Relaxed structures: Fm-3m Rb2SnCl6(111) on P63/mmc MoTe2(0001)

1 cell of Rb2SnCl6(111) on 4 of MoTe2(0001), with [01-1] along [11-20]; the film is strained by +0.1% and +0.1% in the plane and +0.1% along its normal. The learned potential PET-MAD placed the film on the substrate, for up to three pairs of terminations. DFT then relaxed up to 6 Å on each side of the interface, with the rest of the substrate held and the rest of the film rigid, and the same atoms of each slab alone.

The interface (24 Cl, 16 Mo, 8 Rb, 4 Sn and 32 Te atoms), relaxed in r2SCAN+rVV10:
84
Lattice="7.0916 0 0 -3.5458 6.1415 0 0 0 61.44" pbc="T T F"
Te 1.768 1.024 6.54
Te 5.314 1.024 6.54
Te -0.005 4.094 6.54
Te 3.541 4.094 6.54
Mo -0.007 2.048 8.329
Mo 3.539 2.048 8.329
Mo -1.78 5.119 8.329
Mo 1.766 5.119 8.329
Te 1.767 1.024 10.123
Te 5.313 1.024 10.123
Te -0.006 4.094 10.123
Te 3.54 4.094 10.123
Te 0 2.047 13.601
Te 3.546 2.047 13.601
Te -1.773 5.118 13.601
Te 1.773 5.118 13.601
Mo 1.773 1.024 15.396
Mo 5.319 1.024 15.396
Mo 0 4.094 15.396
Mo 3.546 4.094 15.396
Te 0 2.047 17.192
Te 3.546 2.047 17.192
Te -1.773 5.118 17.192
Te 1.773 5.118 17.192
Te 1.773 1.024 20.721
Te 5.319 1.024 20.721
Te 0 4.094 20.721
Te 3.546 4.094 20.721
Mo 0 2.047 22.516
Mo 3.546 2.047 22.516
Mo -1.773 5.118 22.516
Mo 1.773 5.118 22.516
Te 1.773 1.024 24.311
Te 5.319 1.024 24.311
Te 0 4.094 24.311
Te 3.546 4.094 24.311
Te -0.012 2.028 27.786
Te 3.527 2.028 27.786
Te -1.788 5.105 27.786
Te 1.757 5.101 27.776
Mo 1.757 1.006 29.589
Mo 5.303 1.002 29.573
Mo -0.012 4.079 29.573
Mo 3.526 4.079 29.573
Te -0.023 2.033 31.367
Te 3.537 2.034 31.366
Te -1.789 5.092 31.367
Te 1.757 5.1 31.368
Cl 1.724 3.062 34.73
Cl -0.021 6.093 34.728
Cl 3.478 6.089 34.734
Rb 5.271 3.034 34.877
Sn 1.725 5.081 36.098
Cl 5.271 0.924 37.541
Cl 0.001 4.091 37.538
Cl 3.44 4.084 37.542
Rb 1.722 0.987 37.584
Cl -0.007 1.991 40.497
Cl 3.454 1.971 40.5
Cl -1.836 5.125 40.501
Rb 1.719 5.076 40.458
Sn 1.718 0.982 41.908
Cl 1.722 2.979 43.318
Cl -0.099 6.118 43.317
Cl 3.529 6.133 43.316
Rb 5.264 3.029 43.358
Rb 1.719 0.982 46.25
Cl 5.255 1.03 46.294
Cl -0.091 4.018 46.292
Cl 3.539 4.038 46.289
Sn 5.264 3.029 47.7
Cl -0.099 2.024 49.109
Cl 3.529 2.038 49.108
Cl -1.824 5.026 49.11
Rb 1.718 5.077 49.151
Rb 5.264 3.029 52.018
Cl 1.708 3.091 52.092
Cl 0.006 6.077 52.088
Cl 3.442 6.056 52.089
Sn 1.72 5.077 53.539
Rb 1.719 0.981 54.745
Cl 5.271 0.947 54.914
Cl -0.029 4.081 54.913
Cl 3.45 4.059 54.919

The strained slab of Fm-3m Rb2SnCl6(111) alone (24 Cl, 8 Rb and 4 Sn atoms), relaxed in r2SCAN+rVV10:
36
Lattice="7.0916 0 0 -3.5458 6.1415 0 0 0 33.6" pbc="T T F"
Cl 1.695 3.046 6.706
Cl -0.052 6.071 6.7
Cl 3.441 6.07 6.699
Rb 5.243 3.02 6.876
Sn 1.695 5.065 8.066
Cl 5.243 0.906 9.517
Cl -0.02 4.078 9.522
Cl 3.411 4.077 9.521
Rb 1.696 0.97 9.578
Cl -0.025 1.979 12.492
Cl 3.436 1.959 12.495
Cl -1.855 5.113 12.496
Rb 1.701 5.064 12.453
Sn 1.7 0.97 13.903
Cl 1.704 2.967 15.313
Cl -0.117 6.106 15.312
Cl 3.511 6.121 15.31
Rb 5.245 3.018 15.353
Rb 1.701 0.97 18.245
Cl 5.237 1.018 18.288
Cl -0.11 4.006 18.288
Cl 3.521 4.026 18.284
Sn 5.246 3.018 19.695
Cl -0.117 2.012 21.104
Cl 3.511 2.026 21.103
Cl -1.842 5.014 21.105
Rb 1.699 5.065 21.145
Rb 5.245 3.017 24.013
Cl 1.69 3.079 24.087
Cl 3.423 6.044 24.084
Cl -0.012 6.065 24.083
Sn 1.701 5.066 25.534
Rb 1.701 0.969 26.74
Cl 5.253 0.935 26.909
Cl 3.432 4.047 26.914
Cl -0.047 4.069 26.908
